Relaxed surfaces of MoCZr2N (P4/nmm)

Miller indices refer to the conventional cell with roughly a = 3.3 Å, c = 12.7 Å. A slab's termination, or an adsorbate's site, needn't be the most stable one. Unless it was free, the lattice is the bulk crystal's, which may come from another functional.

A (110) slab (8 C, 8 Mo, 8 N and 16 Zr atoms), relaxed in r2SCAN:
40
Lattice="4.6494 0 0 0 12.3367 0 0 0 21.9741" pbc="T T F"
C 0 2.747 7.429
C 2.325 9.59 7.429
Mo 0 0.646 7.587
Zr 2.325 2.76 7.561
N 2.325 5.03 7.576
N 0 7.307 7.576
Zr 0 9.576 7.561
Mo 2.325 11.691 7.587
Zr 0 4.994 7.654
Zr 2.325 7.342 7.654
Mo 2.325 0.619 9.801
Zr 0 2.664 9.848
C 2.325 2.738 9.789
N 0 5.035 9.787
N 2.325 7.301 9.787
C 0 9.599 9.789
Zr 2.325 9.673 9.848
Mo 0 11.718 9.801
Zr 2.325 4.942 9.878
Zr 0 7.395 9.878
Zr 2.325 2.664 12.126
Zr 0 4.942 12.096
Zr 2.325 7.395 12.096
Zr 0 9.673 12.126
Mo 0 0.619 12.173
C 0 2.738 12.185
N 2.325 5.035 12.187
N 0 7.301 12.187
C 2.325 9.599 12.185
Mo 2.325 11.718 12.173
Zr 2.325 4.994 14.32
Zr 0 7.342 14.32
Mo 2.325 0.646 14.387
Zr 0 2.76 14.413
N 0 5.03 14.398
N 2.325 7.307 14.398
Zr 2.325 9.576 14.413
Mo 0 11.691 14.387
C 2.325 2.747 14.545
C 0 9.59 14.545

A (110) slab with H added as an adsorbate (16 C, 1 H, 16 Mo, 16 N and 32 Zr atoms), relaxed in r2SCAN with the first 40 atoms held:
81
Lattice="9.2988 0 0 0 12.3367 0 0 0 21.9741" pbc="T T F"
C 0 2.747 6.179
C 4.649 2.747 6.179
C 2.325 9.59 6.179
C 6.974 9.59 6.179
Mo 0 0.646 6.337
Mo 4.649 0.646 6.337
Zr 2.325 2.76 6.311
Zr 6.974 2.76 6.311
N 2.325 5.03 6.326
N 6.974 5.03 6.326
N 0 7.307 6.326
N 4.649 7.307 6.326
Zr 0 9.576 6.311
Zr 4.649 9.576 6.311
Mo 2.325 11.691 6.337
Mo 6.974 11.691 6.337
Zr 0 4.994 6.404
Zr 4.649 4.994 6.404
Zr 2.325 7.342 6.404
Zr 6.974 7.342 6.404
C 2.325 2.738 8.539
C 6.974 2.738 8.539
N 0 5.035 8.537
N 4.649 5.035 8.537
N 2.325 7.301 8.537
N 6.974 7.301 8.537
C 0 9.599 8.539
C 4.649 9.599 8.539
Mo 2.325 0.619 8.551
Mo 6.974 0.619 8.551
Zr 0 2.664 8.598
Zr 4.649 2.664 8.598
Zr 2.325 4.942 8.628
Zr 6.974 4.942 8.628
Zr 0 7.395 8.628
Zr 4.649 7.395 8.628
Zr 2.325 9.673 8.598
Zr 6.974 9.673 8.598
Mo 0 11.718 8.551
Mo 4.649 11.718 8.551
Zr 0 4.941 10.842
Zr 4.65 4.947 10.842
Zr 2.326 7.394 10.842
Zr 6.974 7.388 10.84
Mo 4.652 0.624 10.922
Mo 9.294 0.609 10.934
C -0.001 2.732 10.933
Zr 2.325 2.671 10.868
C 4.651 2.742 10.929
Zr 6.974 2.665 10.872
N 2.325 5.036 10.936
N 6.975 5.034 10.937
N 0.002 7.298 10.934
N 4.649 7.302 10.938
C 2.327 9.605 10.939
C 6.974 9.59 10.93
Zr 0.001 9.668 10.872
Zr 4.649 9.671 10.874
Mo 2.326 11.727 10.936
Mo 6.969 11.709 10.917
Mo 6.966 0.639 13.131
N 0.003 5.017 13.149
Zr 2.326 4.994 13.065
N 4.651 5.031 13.149
Zr 6.977 4.997 13.069
Zr 0.005 7.336 13.068
N 2.327 7.311 13.146
Zr 4.644 7.341 13.071
N 6.975 7.296 13.145
Mo 4.696 11.689 13.128
Mo 9.292 11.665 13.133
Mo 2.336 0.656 13.179
Zr 4.658 2.766 13.158
Zr 9.292 2.752 13.157
Zr 2.321 9.578 13.17
Zr 6.978 9.56 13.159
C 2.338 2.736 13.275
C 6.973 2.754 13.294
C 4.659 9.59 13.301
C 9.287 9.56 13.281
H 1.663 11.542 14.179

A (110) slab with H added as an adsorbate (16 C, 1 H, 16 Mo, 16 N and 32 Zr atoms), relaxed in r2SCAN with the first 40 atoms held:
81
Lattice="9.2988 0 0 0 12.3367 0 0 0 21.9741" pbc="T T F"
C 0 2.747 6.179
C 4.649 2.747 6.179
C 2.325 9.59 6.179
C 6.974 9.59 6.179
Mo 0 0.646 6.337
Mo 4.649 0.646 6.337
Zr 2.325 2.76 6.311
Zr 6.974 2.76 6.311
N 2.325 5.03 6.326
N 6.974 5.03 6.326
N 0 7.307 6.326
N 4.649 7.307 6.326
Zr 0 9.576 6.311
Zr 4.649 9.576 6.311
Mo 2.325 11.691 6.337
Mo 6.974 11.691 6.337
Zr 0 4.994 6.404
Zr 4.649 4.994 6.404
Zr 2.325 7.342 6.404
Zr 6.974 7.342 6.404
C 2.325 2.738 8.539
C 6.974 2.738 8.539
N 0 5.035 8.537
N 4.649 5.035 8.537
N 2.325 7.301 8.537
N 6.974 7.301 8.537
C 0 9.599 8.539
C 4.649 9.599 8.539
Mo 2.325 0.619 8.551
Mo 6.974 0.619 8.551
Zr 0 2.664 8.598
Zr 4.649 2.664 8.598
Zr 2.325 4.942 8.628
Zr 6.974 4.942 8.628
Zr 0 7.395 8.628
Zr 4.649 7.395 8.628
Zr 2.325 9.673 8.598
Zr 6.974 9.673 8.598
Mo 0 11.718 8.551
Mo 4.649 11.718 8.551
Zr 4.648 4.947 10.84
Zr 9.298 4.942 10.84
Zr 2.326 7.394 10.84
Zr 6.976 7.39 10.84
Mo 4.655 0.626 10.911
Mo 9.293 0.608 10.942
Zr 2.322 2.669 10.87
C 4.649 2.743 10.929
Zr 6.973 2.666 10.875
C 9.296 2.732 10.939
N 2.323 5.037 10.935
N 6.973 5.035 10.936
N 0.002 7.3 10.935
N 4.651 7.301 10.936
C 2.327 9.605 10.939
C 6.974 9.594 10.929
Zr 0.003 9.668 10.87
Zr 4.65 9.671 10.875
Mo 2.33 11.729 10.942
Mo 6.968 11.711 10.911
Mo 6.95 0.642 13.125
Zr 2.324 4.997 13.065
N 4.648 5.034 13.148
Zr 6.973 4.999 13.068
Zr 0.001 7.339 13.065
Zr 4.65 7.337 13.068
N 6.975 7.303 13.148
Mo 4.673 11.694 13.125
Mo 2.33 0.648 13.174
Zr 4.646 2.774 13.158
Zr 9.289 2.768 13.166
N 0 5.02 13.15
N 2.325 7.316 13.15
Zr 2.335 9.569 13.166
Zr 6.977 9.563 13.158
Mo 9.293 11.689 13.174
C 2.326 2.744 13.282
C 6.961 2.744 13.296
C 4.662 9.592 13.296
C 9.297 9.593 13.282
H 1.162 0 14.466

A (110) slab with H added as an adsorbate (16 C, 1 H, 16 Mo, 16 N and 32 Zr atoms), relaxed in r2SCAN with the first 40 atoms held:
81
Lattice="9.2988 0 0 0 12.3367 0 0 0 21.9741" pbc="T T F"
C 0 2.747 6.179
C 4.649 2.747 6.179
C 2.325 9.59 6.179
C 6.974 9.59 6.179
Mo 0 0.646 6.337
Mo 4.649 0.646 6.337
Zr 2.325 2.76 6.311
Zr 6.974 2.76 6.311
N 2.325 5.03 6.326
N 6.974 5.03 6.326
N 0 7.307 6.326
N 4.649 7.307 6.326
Zr 0 9.576 6.311
Zr 4.649 9.576 6.311
Mo 2.325 11.691 6.337
Mo 6.974 11.691 6.337
Zr 0 4.994 6.404
Zr 4.649 4.994 6.404
Zr 2.325 7.342 6.404
Zr 6.974 7.342 6.404
C 2.325 2.738 8.539
C 6.974 2.738 8.539
N 0 5.035 8.537
N 4.649 5.035 8.537
N 2.325 7.301 8.537
N 6.974 7.301 8.537
C 0 9.599 8.539
C 4.649 9.599 8.539
Mo 2.325 0.619 8.551
Mo 6.974 0.619 8.551
Zr 0 2.664 8.598
Zr 4.649 2.664 8.598
Zr 2.325 4.942 8.628
Zr 6.974 4.942 8.628
Zr 0 7.395 8.628
Zr 4.649 7.395 8.628
Zr 2.325 9.673 8.598
Zr 6.974 9.673 8.598
Mo 0 11.718 8.551
Mo 4.649 11.718 8.551
Zr 4.651 4.944 10.841
Zr 9.297 4.944 10.841
Zr 2.325 7.39 10.84
Zr 6.974 7.388 10.84
Mo 4.651 0.615 10.934
Mo 9.297 0.615 10.934
Zr 2.325 2.677 10.864
C 4.65 2.737 10.93
Zr 6.974 2.664 10.873
C 9.298 2.737 10.93
N 2.325 5.037 10.935
N 6.974 5.034 10.937
N 0.001 7.3 10.936
N 4.648 7.3 10.936
C 2.325 9.602 10.932
C 6.974 9.589 10.932
Zr 0 9.67 10.873
Zr 4.649 9.67 10.873
Mo 2.325 11.726 10.934
Mo 6.974 11.708 10.923
Mo 6.974 0.64 13.132
N -0.001 5.026 13.148
Zr 2.325 4.998 13.066
N 4.65 5.026 13.148
Zr 6.974 4.997 13.069
Zr 0.003 7.338 13.069
N 2.325 7.304 13.145
Zr 4.647 7.338 13.069
N 6.974 7.297 13.145
Mo 4.67 11.676 13.136
Mo 9.278 11.676 13.136
Mo 2.325 0.668 13.17
Zr 4.653 2.759 13.156
Zr 9.296 2.759 13.156
Zr 2.325 9.565 13.16
Zr 6.974 9.563 13.16
C 2.325 2.752 13.275
C 6.974 2.754 13.296
C 4.659 9.576 13.294
C 9.29 9.576 13.294
H 2.325 11.45 14.199
